Relaxed structures from a DFT study of Si on C's site near the interface of SiO2 on 4H-SiC(11-20)

They can include metastable forms and reference structures, such as a clean host or a free molecule. Learned potentials proposed many of the starting structures, and made any amorphous part.

A periodic cell (C79H4O57Si107, charge +1, net moment 1 μB), relaxed in HSE06:
247
Lattice="10.6618 0 0 0 10.0772 0 0.455 0.5969 26.1351" pbc="T T T"
C 8.001 2.112 0.28
Si 2.876 0.107 0.647
C 2.863 2.018 0.579
Si 1.056 2.569 0.723
Si 6.278 2.715 0.741
C 4.595 7.06 0.706
C 10.118 7.074 0.709
C 1.134 9.433 0.722
C 0.97 4.45 0.776
C 6.317 4.556 0.816
Si 4.573 5.163 0.752
Si 9.952 5.224 0.785
Si 6.391 7.599 0.8
Si 1.228 7.581 0.897
C 6.705 9.447 1.161
Si 8.569 9.515 1.834
Si 8.997 2.597 2.083
Si 0.187 0.146 2.177
C 0.132 2.003 2.222
Si 3.707 2.611 2.203
C 3.713 9.565 2.24
C 5.485 1.995 2.283
C 3.692 4.497 2.261
C 9.025 4.499 2.269
Si 1.92 5.09 2.307
Si 7.225 5.081 2.349
C 7.245 6.914 2.316
Si 9.055 7.421 2.257
Si 3.74 7.662 2.292
Si 5.499 0.106 2.352
C 2.004 6.964 2.394
C 2.79 1.996 3.748
C 8.117 2.051 3.742
Si 2.795 0.107 3.775
Si 1.01 2.615 3.793
Si 6.328 2.628 3.83
C 1.023 4.486 3.828
Si 4.57 5.14 3.815
Si 9.913 5.088 3.834
C 4.611 7.037 3.817
C 9.934 6.986 3.825
Si 1.034 7.641 3.836
Si 6.381 7.646 3.846
C 0.991 9.541 3.754
C 6.332 4.49 3.86
C 6.305 9.546 3.916
Si 8.016 0.204 3.964
C 0.122 2 5.324
Si 3.668 2.627 5.32
Si 9.015 2.643 5.321
C 3.677 4.516 5.34
Si 3.687 7.664 5.345
Si 9.02 7.653 5.344
C 3.648 9.553 5.335
C 9.017 9.553 5.342
Si 0.126 10.191 5.327
C 5.443 1.994 5.355
C 9.014 4.513 5.359
Si 1.906 5.143 5.36
Si 7.238 5.14 5.374
C 1.913 7.041 5.364
C 7.255 7.032 5.366
Si 5.417 10.183 5.412
C 8.114 2.006 6.85
C 2.78 2.009 6.853
Si 1.007 2.634 6.879
Si 6.335 2.633 6.889
C 1.015 4.521 6.885
C 6.345 4.519 6.894
Si 4.571 5.152 6.88
Si 9.907 5.157 6.888
C 4.579 7.047 6.868
C 9.91 7.051 6.875
Si 1.021 7.674 6.89
Si 6.352 7.67 6.894
C 1.002 9.563 6.866
C 6.337 9.558 6.909
Si 2.772 10.193 6.876
Si 8.111 10.193 6.898
C 5.446 2.015 8.419
C 10.776 2.018 8.415
Si 3.669 2.639 8.398
Si 9.004 2.643 8.404
C 3.681 4.527 8.407
C 9.013 4.529 8.407
Si 1.909 5.16 8.423
Si 7.24 5.16 8.425
C 1.913 7.056 8.413
C 7.246 7.052 8.412
Si 3.686 7.678 8.402
Si 9.018 7.678 8.414
C 3.67 9.567 8.402
C 9.006 9.567 8.412
Si 5.446 10.199 8.434
Si 10.778 10.202 8.413
C 2.774 2.017 9.918
C 8.107 2.024 9.934
Si 4.577 5.164 9.944
Si 9.911 5.168 9.939
C 4.586 7.057 9.916
C 9.919 7.061 9.935
Si 1.025 7.689 9.948
Si 6.359 7.686 9.943
C 1.003 9.581 9.946
Si 2.778 10.203 9.94
Si 8.111 10.207 9.947
Si 1.003 2.649 9.967
Si 6.332 2.648 9.961
C 1.021 4.535 9.954
C 6.351 4.535 9.953
C 6.337 9.575 9.953
Si 3.656 2.647 11.45
Si 3.698 7.68 11.443
C 5.431 2.033 11.496
C 10.761 2.046 11.523
Si 8.992 2.658 11.472
C 3.688 4.529 11.47
C 9.027 4.545 11.463
Si 1.924 5.176 11.489
Si 7.251 5.174 11.481
C 1.925 7.069 11.468
C 7.278 7.07 11.459
Si 9.046 7.701 11.473
C 3.669 9.569 11.467
C 9 9.587 11.469
Si 5.431 10.22 11.479
Si 10.772 10.225 11.49
C 2.721 2.008 12.923
C 4.65 7.008 12.905
C 8.071 2.02 12.993
Si 6.318 2.663 13.049
C 6.372 4.545 13.027
Si 4.592 5.133 13.011
Si 9.947 5.206 12.974
C 9.953 7.087 13.007
Si 1.07 7.718 13.017
Si 6.38 7.715 12.965
C 0.992 9.594 13.019
C 6.298 9.605 13
Si 2.756 10.207 12.997
Si 8.075 10.201 12.999
Si 1.005 2.697 13.077
C 1.074 4.594 13.056
Si 3.557 2.578 14.444
Si 8.963 2.713 14.432
Si 3.861 7.664 14.398
C 9.032 4.593 14.474
Si 7.283 5.285 14.499
C 7.26 7.145 14.508
C 2.078 7.187 14.526
Si 9.019 7.682 14.529
C 3.712 9.507 14.482
C 8.981 9.536 14.475
Si 10.688 10.194 14.522
C 5.343 2.03 14.575
C 10.704 2.016 14.605
C 3.715 4.481 14.585
Si 1.988 5.308 14.6
Si 5.435 10.213 14.58
H 8.488 9.909 15.379
H 2.857 2.074 15.641
O 4.763 7.262 15.735
O 0.956 5.04 15.825
O 9.701 6.908 15.849
O 3.051 9.472 15.783
O 6.194 9.47 15.83
O 8.413 2.338 15.943
O 5.453 2.685 15.87
O 6.431 4.994 15.857
Si 10.014 5.302 15.907
Si 1.79 8.392 15.945
O 0.555 9.434 15.867
O 0.293 2.42 15.996
Si 4.983 4.279 15.977
Si 6.294 7.828 15.969
Si 9.631 2.813 16.926
O 9.579 4.428 17.209
O 1.733 7.585 17.328
O 4.356 4.653 17.403
O 6.946 7.555 17.431
O 9.554 2.094 18.331
Si 1.821 7.861 18.908
Si 7.2 8.238 18.886
O 8.672 8.937 18.943
Si 4.604 4.329 18.953
O 5.911 9.196 19.15
O 4.132 2.825 19.221
O 3.401 8.1 19.178
O 0.731 9.027 19.221
O 6.182 4.43 19.292
O 3.688 10.483 19.694
O 1.465 6.585 19.842
Si 9.297 2.169 19.912
O 3.753 5.312 19.887
Si 4.459 9.106 19.857
Si 9.949 9.278 19.905
O 7.205 7.201 20.111
Si 3.321 1.854 20.187
O 1.745 2.162 20.151
O 7.763 2.539 20.273
O 9.757 0.718 20.412
Si 6.912 3.867 20.623
O 10.176 3.28 20.677
Si 2.5 5.772 20.787
Si 1 3.083 21.25
O 7.818 5.021 21.287
O 9.983 8.403 21.275
O 1.717 4.515 21.415
O 4.641 8.712 21.417
Si 7.224 6.496 21.551
O 5.746 3.603 21.707
O 3.69 2.017 21.754
O 3.087 6.658 22.015
O 5.729 6.449 22.163
Si 4.465 7.426 22.378
O 6.061 1.2 22.455
Si 5.023 2.434 22.52
Si 9.119 8.521 22.618
O 8.293 9.905 22.554
O 1.003 2.366 22.721
O 8.132 7.257 22.653
Si 7.451 1.009 23.206
O 8.303 2.365 23.466
O 4.472 7.912 23.921
O 4.654 2.862 24.028
O 10.19 3.978 24.041
O 10.027 8.508 23.965
Si 0.931 3.179 24.11
O 2.336 3.979 24.319
O 7.595 4.732 24.336
Si 8.714 3.524 24.554
O 7.051 0.572 24.702
Si 3.726 3.614 25.117
Si 4.044 8.327 25.402
Si 7.752 5.827 25.546
Si 10.345 8.925 25.467
O 1.026 9.879 25.522
O 4.023 9.969 25.53
O 0.792 2.442 25.56
O 4.348 5.058 25.56
O 7.514 7.455 25.577
O 9.342 5.563 25.734
O 2.557 7.71 25.718
H 5.896 2.817 25.775
Si 7.888 0.956 25.999
H 1.943 5.471 26.048
O 9.293 10.081 26.042

A periodic cell (C80H4O57Si106), relaxed in r2SCAN:
247
Lattice="10.6618 0 0 0 10.0772 0 0.455 0.5969 26.1351" pbc="T T T"
C 2.675 2.028 0.544
O 8.713 9.445 0.472
Si 2.722 0.097 0.654
Si 4.584 5.167 0.749
C 4.59 7.069 0.69
C 10.062 7.086 0.681
Si 6.381 7.709 0.736
C 7.648 0.145 0.842
Si 0.884 2.591 0.817
Si 6.302 2.626 0.783
C 0.889 4.459 0.827
C 6.359 4.529 0.756
Si 9.88 5.263 0.811
Si 1.164 7.596 0.843
C 0.994 9.453 0.781
C 7.958 1.679 0.872
C 6.425 9.582 0.868
Si 3.614 2.634 2.208
C 3.659 4.517 2.247
C 3.617 9.578 2.223
Si 5.396 0.136 2.256
C 10.665 1.873 2.262
C 5.378 2.026 2.276
Si 8.935 2.555 2.316
C 8.989 4.493 2.283
Si 1.88 5.113 2.32
Si 7.26 5.198 2.309
C 7.347 7.121 2.253
Si 3.698 7.677 2.272
Si 9.24 7.766 2.275
Si 10.514 9.902 2.346
C 1.954 6.984 2.364
Si 2.732 0.1 3.777
Si 8.133 0.18 3.784
C 2.735 1.996 3.754
Si 0.947 2.57 3.798
Si 6.285 2.665 3.825
C 0.988 4.465 3.83
C 6.319 4.554 3.808
Si 9.882 5.111 3.838
Si 4.552 5.168 3.8
C 9.928 6.986 3.847
C 4.602 7.065 3.787
Si 6.389 7.713 3.787
C 0.973 9.514 3.834
C 6.322 9.592 3.797
C 8.042 2.067 3.866
Si 1.022 7.635 3.865
Si 5.44 0.121 5.329
C 5.41 2.018 5.347
Si 3.639 2.629 5.314
C 3.663 4.519 5.33
C 7.236 7.057 5.337
Si 3.685 7.675 5.331
Si 9.01 7.67 5.344
C 3.653 9.563 5.32
C 10.74 1.986 5.35
Si 8.965 2.638 5.374
C 8.989 4.516 5.372
Si 1.886 5.13 5.359
Si 7.219 5.165 5.35
C 1.919 7.021 5.375
C 8.983 9.554 5.36
Si 10.751 10.167 5.358
C 2.759 2.009 6.857
C 8.088 2.005 6.899
Si 0.983 2.626 6.882
Si 6.316 2.637 6.882
C 0.998 4.514 6.894
C 6.329 4.526 6.882
Si 4.556 5.155 6.871
Si 9.888 5.159 6.888
C 4.57 7.05 6.864
C 9.899 7.051 6.887
Si 1.013 7.668 6.892
Si 6.342 7.681 6.868
C 0.997 9.556 6.893
C 6.319 9.567 6.876
Si 2.769 10.189 6.864
Si 8.097 10.188 6.881
C 5.429 2.015 8.422
C 10.761 2.011 8.43
Si 3.654 2.636 8.396
Si 8.986 2.638 8.422
C 3.67 4.524 8.411
C 9 4.527 8.42
Si 1.895 5.154 8.423
Si 7.227 5.161 8.414
C 1.904 7.049 8.423
C 7.234 7.055 8.404
Si 3.678 7.675 8.397
Si 9.009 7.681 8.415
C 3.662 9.564 8.404
C 8.991 9.566 8.423
Si 5.436 10.197 8.409
Si 10.766 10.193 8.423
C 2.765 2.012 9.928
Si 4.567 5.158 9.945
Si 9.899 5.163 9.945
C 4.576 7.051 9.923
C 9.909 7.056 9.948
Si 6.351 7.683 9.934
C 6.327 9.572 9.948
Si 2.771 10.195 9.94
Si 8.104 10.2 9.95
C 8.096 2.018 9.958
Si 0.993 2.642 9.967
Si 6.322 2.642 9.96
C 1.012 4.529 9.966
C 6.342 4.53 9.956
Si 1.017 7.682 9.953
C 0.995 9.573 9.962
Si 3.691 7.67 11.449
C 5.425 2.025 11.504
C 10.755 2.037 11.528
Si 3.651 2.638 11.455
Si 8.985 2.649 11.482
C 3.682 4.52 11.486
C 9.02 4.537 11.481
Si 1.916 5.167 11.498
Si 7.243 5.166 11.483
C 1.918 7.06 11.481
C 7.268 7.062 11.461
Si 9.039 7.693 11.481
C 3.663 9.56 11.478
C 8.992 9.579 11.485
Si 5.426 10.21 11.477
Si 10.767 10.214 11.498
C 2.723 1.997 12.939
C 4.641 6.997 12.923
C 8.063 2.007 13.009
C 6.366 4.533 13.043
Si 4.585 5.121 13.028
Si 9.941 5.194 12.989
C 9.947 7.076 13.026
Si 1.066 7.705 13.028
Si 6.374 7.701 12.966
C 0.989 9.579 13.034
C 6.293 9.592 13.007
Si 2.753 10.195 13.007
Si 8.07 10.188 13.011
Si 1.006 2.686 13.068
Si 6.313 2.652 13.054
C 1.071 4.583 13.074
Si 8.96 2.697 14.436
Si 3.858 7.648 14.421
Si 3.552 2.561 14.463
C 9.028 4.578 14.498
Si 7.277 5.268 14.515
C 7.257 7.128 14.51
C 2.073 7.174 14.548
Si 9.015 7.669 14.545
C 3.715 9.49 14.493
C 8.978 9.523 14.493
Si 10.687 10.18 14.53
C 5.341 2.01 14.582
C 10.706 2 14.575
C 3.715 4.464 14.624
Si 1.983 5.293 14.624
Si 5.437 10.196 14.588
H 8.491 9.899 15.4
H 2.863 2.046 15.662
O 4.768 7.246 15.764
O 3.053 9.456 15.819
O 6.195 9.456 15.847
O 5.474 2.659 15.897
O 0.952 5.037 15.857
O 6.433 4.981 15.887
Si 10.005 5.285 15.934
O 9.689 6.894 15.878
O 0.552 9.433 15.889
O 8.437 2.303 15.957
O 0.338 2.423 15.966
Si 4.99 4.248 16.015
Si 6.308 7.812 15.971
Si 1.784 8.38 15.961
Si 9.682 2.776 16.907
O 9.589 4.385 17.236
O 1.711 7.566 17.346
O 7.024 7.531 17.408
O 4.391 4.568 17.471
O 9.717 1.973 18.268
Si 1.841 7.826 18.924
Si 7.267 8.178 18.879
Si 4.656 4.329 19.035
O 8.732 8.887 19.017
O 5.978 9.134 19.136
O 3.43 8.053 19.168
O 0.783 9.004 19.291
O 4.173 2.862 19.44
O 6.224 4.447 19.39
O 3.807 10.457 19.558
Si 9.401 2.151 19.828
Si 4.513 9.055 19.815
O 3.831 5.393 19.902
O 1.479 6.539 19.851
Si 10.005 9.264 19.981
O 7.86 2.566 20.059
O 7.223 7.088 20.054
Si 3.491 1.725 20.319
O 9.829 0.729 20.432
O 1.901 1.972 20.359
O 10.326 3.28 20.524
Si 6.992 3.793 20.66
Si 2.551 5.771 20.796
Si 1.083 3.034 21.234
O 1.866 4.436 21.391
O 7.842 4.996 21.364
O 10.038 8.452 21.392
O 4.673 8.705 21.392
Si 7.198 6.484 21.541
O 5.865 3.353 21.733
O 4.017 1.6 21.849
O 3.069 6.684 22.034
O 5.689 6.407 22.115
Si 4.467 7.437 22.383
O 8.195 9.988 22.385
O 8.325 2.768 22.628
O 8.054 7.356 22.59
Si 9.038 8.622 22.649
Si 5.158 2.309 22.734
O 0.948 2.434 22.761
Si 7.888 1.269 23.174
O 6.285 1.304 23.323
O 10.283 4.516 23.414
Si 8.738 3.978 23.693
Si 0.812 3.528 23.934
O 4.492 7.941 23.913
O 4.468 2.984 24.007
O 7.582 5.087 24.039
O 9.749 8.672 24.096
O 2.216 4.132 24.37
O 8.814 1.168 24.506
Si 3.599 3.672 25.158
Si 9.187 2.513 25.376
O 10.955 2.811 25.432
Si 4.014 8.348 25.401
Si 7.764 5.865 25.489
O 3.91 9.99 25.521
O 4.3 5.075 25.576
O 7.523 7.488 25.551
Si 10.107 9.061 25.619
O 0.769 10.051 25.575
H 6.098 2.779 25.674
O 9.342 5.477 25.699
O 2.514 7.735 25.664
H 1.879 5.441 26.093

A periodic cell (C159H8O114Si213, charge +2), relaxed in HSE06:
494
Lattice="10.6618 10.0772 0 -10.6618 10.0772 0 0.455 0.5969 26.1351" pbc="T T T"
O 8.675 9.139 0.191
Si 7.593 10.321 0.283
C -7.997 12.147 0.523
C -4.264 9.54 0.619
Si -7.942 10.221 0.639
C 2.822 12.141 0.602
C -2.58 12.211 0.55
C -6.111 7.084 0.662
C 4.506 7.061 0.683
C -0.652 7.205 0.739
Si -4.319 7.649 0.694
Si 6.266 7.708 0.656
C 6.141 9.53 0.71
Si 2.812 10.213 0.655
Si -2.56 10.304 0.733
Si 4.558 15.268 0.726
Si 0.909 2.7 0.757
C -4.323 4.584 0.752
C 0.891 4.554 0.806
Si 4.55 5.195 0.752
Si -0.79 5.345 0.815
C -9.683 9.494 0.781
C 1.075 9.504 0.778
C 8.06 12.071 0.828
Si 1.015 12.682 0.785
Si -4.354 12.824 0.78
Si 6.31 12.798 0.797
C 0.936 14.574 0.802
C -4.345 14.694 0.849
Si -0.737 15.368 0.831
C -0.545 17.216 0.804
Si 1.15 7.659 0.904
Si 1.2 17.714 0.926
C 0.048 1.999 2.239
C -3.409 7.097 2.237
C 7.27 7.149 2.214
Si -1.637 7.769 2.249
C -7.028 9.619 2.191
C -1.665 9.654 2.239
Si -5.244 10.232 2.157
Si 0.114 10.237 2.248
Si 5.417 10.208 2.202
C -5.26 12.119 2.241
Si -7.033 12.744 2.184
Si 3.677 12.735 2.208
Si -1.662 12.793 2.163
C 3.685 14.623 2.249
Si 0.049 0.093 2.309
Si -1.691 2.684 2.297
C 3.647 4.539 2.251
C -1.667 4.585 2.293
Si -3.435 5.212 2.302
Si 1.887 5.166 2.32
Si -6.938 7.709 2.265
Si 3.691 7.711 2.27
C 3.637 9.607 2.253
C 0.101 12.12 2.275
C 5.439 12.113 2.274
C -1.649 14.682 2.301
Si 1.909 15.22 2.309
Si -3.42 15.315 2.328
Si -1.594 17.758 2.26
C 1.954 7.023 2.389
C 1.999 17.098 2.4
C -4.331 9.613 3.717
C -7.905 12.121 3.737
C -2.561 12.156 3.725
Si 0.988 2.66 3.803
C 0.986 4.538 3.824
C -4.324 4.555 3.807
Si -0.776 5.205 3.828
Si 4.559 5.192 3.793
C -6.055 7.093 3.785
C -0.767 7.103 3.79
C 4.6 7.089 3.78
Si -4.294 7.727 3.781
Si 1.014 7.714 3.841
Si 6.369 7.727 3.782
C -9.658 9.585 3.798
C 1.001 9.6 3.789
C 6.352 9.607 3.767
Si -7.882 10.233 3.759
Si 2.772 10.233 3.78
Si 8.11 10.242 3.85
Si -2.557 10.265 3.769
C 2.774 12.129 3.757
C 8.113 12.121 3.813
Si 0.995 12.744 3.81
Si 6.317 12.741 3.808
Si -4.345 12.758 3.779
C 1.01 14.629 3.833
C -4.33 14.652 3.818
Si -0.759 15.264 3.832
Si 4.566 15.268 3.796
C -0.747 17.177 3.813
Si 1.038 17.771 3.854
C 0.111 2.038 5.33
C -1.66 4.564 5.344
C 3.669 4.563 5.32
Si -3.433 5.2 5.342
Si 1.897 5.191 5.35
C -3.42 7.096 5.316
C 7.245 7.093 5.318
Si -6.969 7.714 5.322
Si -1.653 7.727 5.328
Si 3.688 7.713 5.318
C -6.991 9.604 5.293
C -1.671 9.617 5.305
C 3.679 9.603 5.309
C 9.015 9.595 5.332
Si -10.535 10.227 5.349
Si -5.214 10.238 5.287
Si 0.11 10.237 5.325
Si 5.455 10.235 5.327
C -5.221 12.132 5.31
C 0.106 12.127 5.334
C 5.443 12.126 5.335
Si -6.996 12.753 5.297
Si -1.668 12.758 5.302
Si 3.665 12.751 5.31
C -1.658 14.647 5.344
C 3.679 14.641 5.326
Si -3.434 15.274 5.349
Si -1.648 17.783 5.349
Si -1.656 2.679 5.356
C 1.909 7.085 5.352
Si 1.907 15.266 5.358
C 1.919 17.161 5.365
C -6.083 7.092 6.847
C 4.576 7.091 6.845
C -4.326 9.609 6.828
Si -7.871 10.235 6.847
Si -2.551 10.242 6.847
C -7.879 12.129 6.832
C -2.553 12.135 6.84
C 2.779 12.13 6.843
Si 1.01 2.678 6.873
C -4.319 4.567 6.868
C 1.01 4.564 6.875
Si -0.762 5.204 6.874
Si 4.567 5.197 6.861
C -0.757 7.098 6.854
Si -4.312 7.721 6.851
Si 1.019 7.719 6.877
Si 6.349 7.716 6.857
C -9.646 9.602 6.867
C 1.008 9.607 6.855
C 6.342 9.605 6.857
Si 2.786 10.236 6.852
Si 8.111 10.239 6.876
C 8.111 12.13 6.869
Si -4.328 12.756 6.858
Si 1.002 12.752 6.874
Si 6.334 12.757 6.873
C -4.322 14.643 6.869
C 1.014 14.64 6.88
Si -0.759 15.272 6.877
Si 4.57 15.275 6.866
C -0.75 17.167 6.867
Si 1.024 17.79 6.888
C 0.117 2.056 8.405
Si -1.657 2.684 8.405
C -1.649 4.571 8.396
C 3.681 4.566 8.39
Si -3.423 5.203 8.401
Si 1.908 5.201 8.409
C -3.418 7.097 8.379
C 1.913 7.095 8.399
C 7.246 7.094 8.382
Si -6.972 7.716 8.384
Si -1.645 7.724 8.391
Si 3.687 7.717 8.381
C -6.984 9.605 8.377
C -1.659 9.612 8.379
C 3.675 9.606 8.383
C 9.011 9.606 8.391
Si -5.211 10.239 8.379
Si 0.118 10.242 8.397
Si 5.448 10.239 8.396
C -5.214 12.133 8.391
C 0.113 12.134 8.41
C 5.445 12.133 8.401
Si -6.989 12.755 8.378
Si -1.661 12.758 8.39
Si 3.669 12.755 8.385
C -1.65 14.645 8.396
C 3.683 14.643 8.396
Si -3.424 15.276 8.401
Si 1.909 15.274 8.415
C 1.917 17.17 8.406
Si -1.643 17.794 8.401
Si 0.122 20.317 8.406
C -4.308 4.57 9.934
C 1.023 4.571 9.942
Si -0.75 5.206 9.925
Si 4.58 5.198 9.927
C -6.073 7.091 9.9
C -0.743 7.099 9.916
C 4.588 7.091 9.897
Si -4.3 7.722 9.915
Si 1.027 7.725 9.932
Si 6.361 7.721 9.917
C -9.652 9.613 9.934
C -4.322 9.612 9.912
C 1.005 9.616 9.931
C 6.34 9.611 9.923
Si -7.876 10.236 9.919
Si -2.547 10.242 9.918
Si 2.781 10.237 9.922
Si 8.115 10.241 9.927
C -7.881 12.128 9.9
C -2.551 12.136 9.922
C 2.777 12.129 9.908
C 8.11 12.135 9.927
Si -4.325 12.758 9.937
Si 6.335 12.759 9.943
C -4.308 14.646 9.932
C 1.024 14.647 9.947
Si -0.75 15.278 9.926
Si 4.58 15.275 9.933
C -0.741 17.172 9.922
Si 1.029 17.799 9.938
Si 1.009 2.684 9.95
Si 1.004 12.76 9.956
C -3.382 7.101 11.435
C 7.28 7.099 11.436
Si -6.958 7.708 11.43
Si 3.701 7.71 11.426
C -6.986 9.598 11.449
C -1.659 9.619 11.448
Si -6.997 12.754 11.431
Si 3.66 12.754 11.438
C 0.106 2.075 11.501
Si -1.664 2.688 11.456
C -1.631 4.575 11.451
C 3.693 4.558 11.457
Si -3.408 5.204 11.463
Si 1.928 5.207 11.475
C 1.928 7.101 11.453
Si -1.613 7.733 11.455
C 3.672 9.6 11.452
C 9.006 9.616 11.451
Si -5.224 10.248 11.45
Si 5.435 10.248 11.456
Si 0.114 10.256 11.474
C -5.223 12.139 11.475
C 5.435 12.14 11.479
C 0.104 12.154 11.513
Si -1.665 12.764 11.46
C 3.693 14.635 11.466
C -1.631 14.651 11.453
Si -3.408 15.28 11.461
Si 1.928 15.282 11.481
C 1.93 17.175 11.458
Si -1.612 17.807 11.459
Si 0.118 20.331 11.474
C -6.009 7.032 12.895
C 4.651 7.033 12.89
Si -4.277 7.738 12.944
Si 6.383 7.739 12.944
C -7.928 12.11 12.906
C 2.729 12.112 12.916
Si 1.017 2.722 13.045
C -4.285 4.567 13.014
C 1.082 4.619 13.043
Si -0.708 5.232 12.959
Si 4.597 5.157 13
C -0.705 7.112 12.992
Si 1.074 7.744 13.003
C -4.359 9.628 12.978
C 0.996 9.62 13.004
C 6.302 9.628 12.979
Si -7.895 10.23 12.982
Si -2.581 10.225 12.979
Si 2.761 10.232 12.985
Si 8.08 10.224 12.979
C -2.584 12.122 12.985
C 8.075 12.12 12.973
Si -4.336 12.763 13.03
Si 6.324 12.762 13.03
C -4.285 14.646 13.01
Si 4.598 15.233 13.01
Si -0.709 15.308 12.963
C -0.704 17.189 12.995
Si 1.077 17.818 13.006
C 1.001 19.693 13.001
Si 1.012 12.8 13.065
C 1.083 14.697 13.051
Si -1.686 2.732 14.4
Si -6.793 7.685 14.393
Si 3.862 7.685 14.385
Si -7.095 12.674 14.429
Si 3.567 12.673 14.438
Si -1.691 12.812 14.427
C -1.621 4.611 14.461
Si -3.372 5.301 14.485
C -3.396 7.16 14.485
C 2.079 7.209 14.517
C 7.264 7.165 14.487
Si -1.637 7.7 14.514
C -6.941 9.527 14.474
C 3.715 9.527 14.473
C -1.677 9.556 14.458
C 8.987 9.559 14.457
Si 0.03 10.22 14.504
Si 10.697 10.215 14.496
C -1.623 14.692 14.464
Si -3.371 15.383 14.48
C 2.085 17.286 14.523
Si -1.639 17.782 14.514
C 0.058 2.036 14.556
C 3.726 4.5 14.584
Si 1.994 5.329 14.59
Si -5.215 10.226 14.566
Si 5.442 10.226 14.564
C -5.307 12.122 14.558
C 0.051 12.118 14.59
C 5.355 12.12 14.558
C 3.729 14.576 14.604
Si 1.995 15.407 14.599
H -2.171 9.932 15.361
H 8.496 9.935 15.361
H -7.789 12.163 15.627
H 2.877 12.159 15.637
O -5.888 7.276 15.731
O 4.764 7.275 15.721
O 0.964 5.067 15.819
O -0.964 6.919 15.839
O -7.6 9.491 15.778
O -4.455 9.475 15.819
O 3.056 9.487 15.778
O 6.2 9.478 15.816
O -4.217 15.09 15.841
O 0.959 15.146 15.822
O -0.961 17.009 15.838
O 0.563 19.542 15.849
O 0.337 2.45 15.932
O -4.216 5.008 15.851
Si -0.643 5.314 15.897
Si 1.787 8.416 15.935
O 0.558 9.464 15.852
O -2.225 12.431 15.945
O 8.446 12.417 15.915
O -5.186 12.773 15.853
O 5.487 12.762 15.856
Si -0.646 15.402 15.898
Si 1.795 18.495 15.939
Si -4.351 7.832 15.952
Si 6.297 7.835 15.95
O 0.316 12.523 15.977
Si 5.011 14.347 15.993
Si -5.658 14.363 15.973
Si -0.979 2.806 16.872
Si -1.001 12.908 16.919
O -1.058 4.412 17.197
O -1.072 14.524 17.201
O 1.685 7.621 17.325
O 1.722 17.7 17.333
O 4.42 4.629 17.424
O -3.668 7.515 17.398
O 6.945 7.531 17.412
O 4.447 14.644 17.469
O -0.986 1.998 18.234
O -1.03 12.185 18.326
Si 1.774 7.837 18.912
Si -3.401 8.106 18.888
Si 7.182 8.154 18.892
Si 1.781 17.945 18.918
O -1.986 8.899 18.978
O 8.646 8.862 18.99
Si -6.05 14.42 18.987
Si 4.634 14.416 19.041
O -7.314 8.129 19.224
O 3.35 8.078 19.183
O -4.712 8.992 19.212
O 5.901 9.114 19.166
O 0.689 19.103 19.247
O 0.696 8.977 19.316
O -6.702 13.006 19.319
O 4.264 12.912 19.434
O -4.497 14.407 19.405
O 6.177 14.632 19.5
O -6.751 10.526 19.562
O 3.732 10.469 19.598
Si -1.337 2.14 19.785
O 1.44 6.519 19.805
Si 4.434 9.063 19.839
O 3.84 5.443 19.858
Si -6.181 9.074 19.857
Si -1.305 12.259 19.905
O 3.702 15.418 19.86
O 1.421 16.665 19.851
Si -0.75 19.331 19.939
Si -0.749 9.28 19.973
O 7.785 12.653 20.01
O -3.29 6.994 20.064
O 7.174 7.087 20.094
O 1.755 1.909 20.234
Si -7.296 11.849 20.225
Si 3.448 11.85 20.302
O 1.887 12.212 20.307
O -2.829 12.606 20.262
O -0.899 10.808 20.432
O 9.674 10.783 20.404
O -0.425 3.26 20.512
Si 2.53 5.758 20.731
O -0.398 13.35 20.667
Si -3.744 13.842 20.721
Si 6.936 13.84 20.679
Si 2.472 15.865 20.794
Si 1.027 3.009 21.148
O 1.847 4.392 21.268
Si 1.055 13.153 21.313
O -0.688 18.507 21.339
O -0.81 8.521 21.391
O 4.589 8.697 21.411
O -6.065 8.753 21.438
O -2.914 15.043 21.407
O -2.811 4.881 21.522
O 1.745 14.6 21.461
Si -3.418 6.444 21.563
Si -3.492 16.536 21.574
O -6.914 11.887 21.791
O -4.822 13.374 21.812
O 5.847 13.404 21.774
O 3.915 11.736 21.854
O 3.029 6.629 22.006
O 3.075 16.755 22.009
O -4.946 6.473 22.081
O 5.672 6.439 22.184
Si -6.214 7.449 22.372
Si 4.4 7.418 22.385
O -2.494 7.16 22.648
O 8.341 12.727 22.623
O -2.588 17.363 22.638
O 0.918 2.473 22.707
O 8.33 9.938 22.681
Si -5.646 12.311 22.674
Si 5.091 12.36 22.731
Si -1.555 18.587 22.683
Si -1.595 8.485 22.785
O 1.024 12.45 22.783
O -4.751 11.034 23.018
O -2.604 9.688 23.12
O 6.201 11.272 23.204
Si 7.791 11.317 23.227
O -0.385 4.593 23.256
Si -1.966 4.079 23.413
Si 0.818 3.623 23.821
O -6.221 7.912 23.92
O 4.366 7.915 23.916
Si -3.454 10.785 23.947
O -3.124 5.069 24.045
O -0.508 8.325 23.976
O -2.603 12.161 23.981
O -6.188 12.975 24.037
O -0.664 18.546 24.036
O 4.533 13.035 24.06
O -0.626 13.884 24.094
Si 0.847 13.234 24.182
O 2.232 4.166 24.318
O 2.21 14.118 24.378
O -3.07 14.694 24.473
O 8.412 11.48 24.777
Si -2.027 13.432 24.79
Si 3.615 3.684 25.116
Si 3.61 13.754 25.157
Si -1.478 2.923 25.324
O 0.28 2.956 25.362
Si 3.936 8.347 25.399
Si -6.7 8.361 25.384
Si -0.375 8.999 25.427
O -4.188 10.465 25.392
Si -2.902 5.856 25.465
O 7.404 7.45 25.49
O -3.145 7.471 25.522
O -6.854 9.995 25.504
O 3.878 9.985 25.502
O -1.528 10.131 25.547
Si -0.391 18.994 25.548
O 4.31 5.074 25.572
O 0.954 9.956 25.576
O 0.758 12.523 25.639
O 4.295 15.178 25.555
Si -2.918 15.917 25.554
O 0.822 20.131 25.592
O -1.309 5.498 25.702
O 2.443 7.739 25.717
H 6.166 12.909 25.676
H -4.662 13.003 25.734
O -1.305 15.764 25.731
O 2.461 17.847 25.702
H 1.883 5.543 26.075
H 1.897 15.582 26.062
